Relaxed structures from a DFT study of ZrCl4 adsorbed on θ-TaN(0001), with a full layer of NH in the places of the next N

They can include metastable forms and reference structures, such as a clean host or a free molecule. Learned potentials proposed many of the starting structures, and made any amorphous part.

A slab (Cl4H12N48Ta48Zr), relaxed in r2SCAN+rVV10 with the first 36 atoms held:
113
Lattice="10.1499 0 0 -5.0749 8.79 0 0 0 32" pbc="T T F"
Ta 0 0 5
Ta 5.075 0 5
Ta 2.537 1.465 5
Ta 7.612 1.465 5
Ta 0 2.93 5
Ta 5.075 2.93 5
Ta -2.537 4.395 5
Ta 2.537 4.395 5
Ta 0 5.86 5
Ta 5.075 5.86 5
Ta -2.537 7.325 5
Ta 2.537 7.325 5
N 3.383 0 6.44
N 8.458 0 6.44
N 0.846 1.465 6.44
N 5.921 1.465 6.44
N -1.692 2.93 6.44
N 3.383 2.93 6.44
N 0.846 4.395 6.44
N 5.921 4.395 6.44
N -1.692 5.86 6.44
N 3.383 5.86 6.44
N -4.229 7.325 6.44
N 0.846 7.325 6.44
Ta 0 0 7.88
Ta 5.075 0 7.88
Ta 2.537 1.465 7.88
Ta 7.612 1.465 7.88
Ta 0 2.93 7.88
Ta 5.075 2.93 7.88
Ta -2.537 4.395 7.88
Ta 2.537 4.395 7.88
Ta 0 5.86 7.88
Ta 5.075 5.86 7.88
Ta -2.537 7.325 7.88
Ta 2.537 7.325 7.88
N 3.382 -0.001 9.313
N 8.457 0 9.314
N 0.845 1.464 9.313
N 5.92 1.464 9.313
N -1.692 2.93 9.312
N 3.384 2.929 9.314
N 0.846 4.395 9.313
N 5.921 4.394 9.312
N -1.692 5.859 9.314
N 3.383 5.859 9.313
N -4.23 7.325 9.313
N 0.846 7.324 9.313
Ta 10.146 0.001 10.769
Ta 2.538 1.463 10.77
Ta 7.61 1.466 10.77
Ta -0.001 2.929 10.768
Ta 5.077 2.928 10.77
Ta 2.54 4.392 10.769
Ta 7.611 4.393 10.771
Ta 0 5.856 10.769
Ta 5.075 5.859 10.768
Ta -2.541 7.322 10.769
Ta 2.536 7.324 10.77
Ta -0.002 8.787 10.77
N 8.45 0.007 12.175
N 0.844 1.468 12.175
N 5.919 1.462 12.178
N -1.695 2.934 12.176
N 3.393 2.926 12.175
N 0.851 4.388 12.174
N 5.925 4.394 12.176
N -1.695 5.854 12.18
N 3.387 5.86 12.175
N 0.843 7.319 12.174
N 5.912 7.326 12.174
N -1.695 8.785 12.174
Ta 10.133 0.01 13.644
Ta 2.537 1.464 13.642
Ta 7.607 1.473 13.645
Ta -0.002 2.932 13.623
Ta 5.084 2.929 13.646
Ta 2.556 4.386 13.643
Ta 0.001 5.842 13.641
Ta 5.078 5.859 13.624
Ta -2.553 7.316 13.64
Ta 2.538 7.324 13.642
Ta -0.006 8.78 13.634
Ta -2.528 4.411 13.656
N 3.385 0.005 14.864
N 0.84 1.472 14.869
N 5.913 1.452 14.881
N 3.371 2.923 14.853
N 0.85 4.396 14.854
N -1.671 5.893 14.871
N 3.391 5.858 14.869
N -4.229 7.33 14.854
N 0.85 7.331 14.864
N 3.383 8.777 14.854
N 8.405 2.924 14.968
N 5.944 4.346 14.971
H -1.034 2.872 15.719
H 5.537 4.93 15.722
H 3.391 0.014 15.878
H 8.415 0.059 15.87
H 5.803 1.237 15.871
H 0.872 1.468 15.883
H 3.454 2.926 15.87
H 0.812 4.407 15.87
H 3.366 5.883 15.883
H -1.642 5.968 15.885
H -4.196 7.304 15.871
H 0.855 7.342 15.879
Zr 7.057 3.426 16.766
Cl 7.601 1.197 17.681
Cl 4.831 2.89 17.686
Cl -0.848 4.011 17.677
Cl 6.558 5.689 17.668

A slab (Cl4H12N48Ta48Zr), relaxed in rev-vdW-DF2 with the first 36 atoms held:
113
Lattice="10.1844 0 0 -5.0922 8.8199 0 0 0 32.1088" pbc="T T F"
Ta 0 0 5.017
Ta 5.092 0 5.017
Ta 2.546 1.47 5.017
Ta 7.638 1.47 5.017
Ta 0 2.94 5.017
Ta 5.092 2.94 5.017
Ta -2.546 4.41 5.017
Ta 2.546 4.41 5.017
Ta 0 5.88 5.017
Ta 5.092 5.88 5.017
Ta -2.546 7.35 5.017
Ta 2.546 7.35 5.017
N 3.394 0 6.462
N 8.487 0 6.462
N 0.849 1.47 6.462
N 5.941 1.47 6.462
N -1.698 2.94 6.462
N 3.395 2.94 6.462
N 0.849 4.41 6.462
N 5.941 4.41 6.462
N -1.698 5.88 6.462
N 3.394 5.88 6.462
N -4.243 7.35 6.462
N 0.849 7.35 6.462
Ta 0 0 7.907
Ta 5.092 0 7.907
Ta 2.546 1.47 7.907
Ta 7.638 1.47 7.907
Ta 0 2.94 7.907
Ta 5.092 2.94 7.907
Ta -2.546 4.41 7.907
Ta 2.546 4.41 7.907
Ta 0 5.88 7.907
Ta 5.092 5.88 7.907
Ta -2.546 7.35 7.907
Ta 2.546 7.35 7.907
N 3.394 0 9.345
N 8.486 0 9.346
N 0.849 1.469 9.345
N 5.941 1.47 9.345
N -1.698 2.94 9.344
N 3.395 2.94 9.346
N 0.849 4.41 9.345
N 5.941 4.409 9.344
N -1.697 5.88 9.346
N 3.394 5.88 9.345
N 0.849 7.349 9.345
N -4.244 7.35 9.345
Ta 10.181 0.002 10.806
Ta 2.547 1.469 10.806
Ta 7.636 1.472 10.806
Ta -0.001 2.94 10.804
Ta 5.095 2.939 10.806
Ta 2.549 4.408 10.806
Ta 7.638 4.409 10.808
Ta 0 5.877 10.806
Ta 5.092 5.879 10.804
Ta -2.549 7.348 10.806
Ta 2.545 7.35 10.806
Ta -0.002 8.817 10.806
N 8.48 0.008 12.216
N 0.847 1.474 12.216
N 5.94 1.468 12.218
N -1.7 2.944 12.217
N 3.405 2.938 12.216
N 0.854 4.404 12.215
N 5.946 4.41 12.217
N -1.701 5.875 12.221
N 3.399 5.881 12.215
N 0.847 7.346 12.214
N 5.933 7.352 12.215
N -1.7 8.817 12.214
Ta 10.171 0.009 13.688
Ta 2.546 1.471 13.686
Ta 7.634 1.475 13.69
Ta -0.002 2.943 13.668
Ta 5.098 2.938 13.69
Ta -2.537 4.427 13.702
Ta 2.56 4.403 13.688
Ta 0.001 5.867 13.684
Ta 5.096 5.88 13.668
Ta -2.558 7.344 13.684
Ta 2.547 7.35 13.686
Ta -0.004 8.812 13.678
N 3.398 0.006 14.916
N 0.843 1.478 14.92
N 5.936 1.46 14.935
N 3.384 2.936 14.906
N 0.852 4.412 14.906
N -1.68 5.911 14.924
N 3.404 5.879 14.92
N -4.244 7.354 14.906
N 0.852 7.355 14.916
N 3.396 8.808 14.905
N 8.437 2.935 15.016
N 5.96 4.364 15.015
H -1.043 2.893 15.787
H 5.573 4.953 15.787
H 3.402 0.014 15.94
H 8.446 0.065 15.931
H 5.812 1.249 15.934
H 0.874 1.473 15.943
H 3.471 2.935 15.932
H 0.811 4.42 15.932
H 3.385 5.904 15.943
H -1.643 5.966 15.948
H -4.218 7.322 15.932
H 0.857 7.362 15.94
Zr 7.067 3.423 16.811
Cl 7.68 1.214 17.742
Cl 4.856 2.819 17.742
Cl -0.891 4.086 17.727
Cl 6.489 5.672 17.732

A slab (Cl4H12N48Ta48Zr), relaxed in vdW-DF2 with the first 36 atoms held:
113
Lattice="10.427 0 0 -5.2135 9.03 0 0 0 32.8736" pbc="T T F"
Ta 0 0 5.137
Ta 5.214 0 5.137
Ta 2.606 1.505 5.137
Ta 7.82 1.505 5.137
Ta 0 3.01 5.137
Ta 5.214 3.01 5.137
Ta -2.606 4.515 5.137
Ta 2.606 4.515 5.137
Ta 0 6.02 5.137
Ta 5.213 6.02 5.137
Ta -2.606 7.525 5.137
Ta 2.606 7.525 5.137
N 3.475 0 6.616
N 8.689 0 6.616
N 0.869 1.505 6.616
N 6.083 1.505 6.616
N -1.738 3.01 6.616
N 3.475 3.01 6.616
N 0.869 4.515 6.616
N 6.083 4.515 6.616
N -1.738 6.02 6.616
N 3.475 6.02 6.616
N -4.345 7.525 6.616
N 0.869 7.525 6.616
Ta 0 0 8.095
Ta 5.214 0 8.095
Ta 2.606 1.505 8.095
Ta 7.82 1.505 8.095
Ta 0 3.01 8.095
Ta 5.214 3.01 8.095
Ta -2.606 4.515 8.095
Ta 2.606 4.515 8.095
Ta 0 6.02 8.095
Ta 5.213 6.02 8.095
Ta -2.606 7.525 8.095
Ta 2.606 7.525 8.095
N 3.475 -0.001 9.566
N 8.688 0 9.567
N 0.868 1.504 9.566
N 6.082 1.505 9.566
N 3.476 3.009 9.567
N 8.688 3.01 9.566
N 0.869 4.514 9.566
N 6.083 4.514 9.566
N -1.738 6.019 9.567
N 3.475 6.019 9.566
N -4.345 7.525 9.566
N 0.869 7.524 9.566
Ta 10.423 0.002 11.064
Ta 2.607 1.503 11.065
Ta 7.817 1.507 11.066
Ta -0.002 3.01 11.062
Ta 5.216 3.009 11.066
Ta 2.61 4.512 11.063
Ta 7.819 4.513 11.069
Ta 0 6.016 11.062
Ta 5.214 6.019 11.062
Ta -2.61 7.522 11.062
Ta 2.605 7.524 11.065
Ta -0.002 9.027 11.063
N 8.681 0.007 12.507
N 0.866 1.509 12.506
N 6.081 1.503 12.509
N -1.741 3.016 12.511
N 3.486 3.006 12.507
N 0.876 4.508 12.504
N 6.089 4.515 12.511
N -1.742 6.012 12.513
N 3.481 6.019 12.506
N 0.868 7.518 12.503
N 6.073 7.527 12.505
N -1.743 9.025 12.503
Ta 10.408 0.014 14.016
Ta 2.603 1.506 14.014
Ta 7.814 1.517 14.021
Ta -0.003 3.018 13.995
Ta 5.227 3.011 14.021
Ta -2.596 4.534 14.042
Ta 2.628 4.506 14.016
Ta 0.002 6 14.009
Ta 5.221 6.021 13.995
Ta -2.625 7.517 14.009
Ta 2.609 7.522 14.014
Ta -0.008 9.016 14.002
N 3.476 0.004 15.248
N 6.061 1.468 15.249
N 3.467 3.001 15.245
N 0.878 4.517 15.239
N -4.348 7.534 15.24
N 0.872 7.527 15.248
N 3.472 9.019 15.245
N 0.863 1.514 15.257
N 3.486 6.019 15.257
N -1.713 6.063 15.259
N 8.619 3.002 15.389
N 6.112 4.451 15.388
H -1.112 2.858 16.132
H 5.643 4.984 16.133
H 3.485 0.006 16.267
H 8.658 0.037 16.264
H 5.982 1.34 16.258
H 0.896 1.504 16.276
H 3.524 3.002 16.264
H 0.844 4.531 16.259
H 3.462 6.043 16.275
H -1.658 6.156 16.272
H -4.319 7.511 16.259
H 0.869 7.536 16.267
Zr 7.317 3.641 17.311
Cl 7.916 1.372 18.192
Cl 5.051 3.022 18.188
Cl -0.833 4.289 18.171
Cl 6.735 5.935 18.174
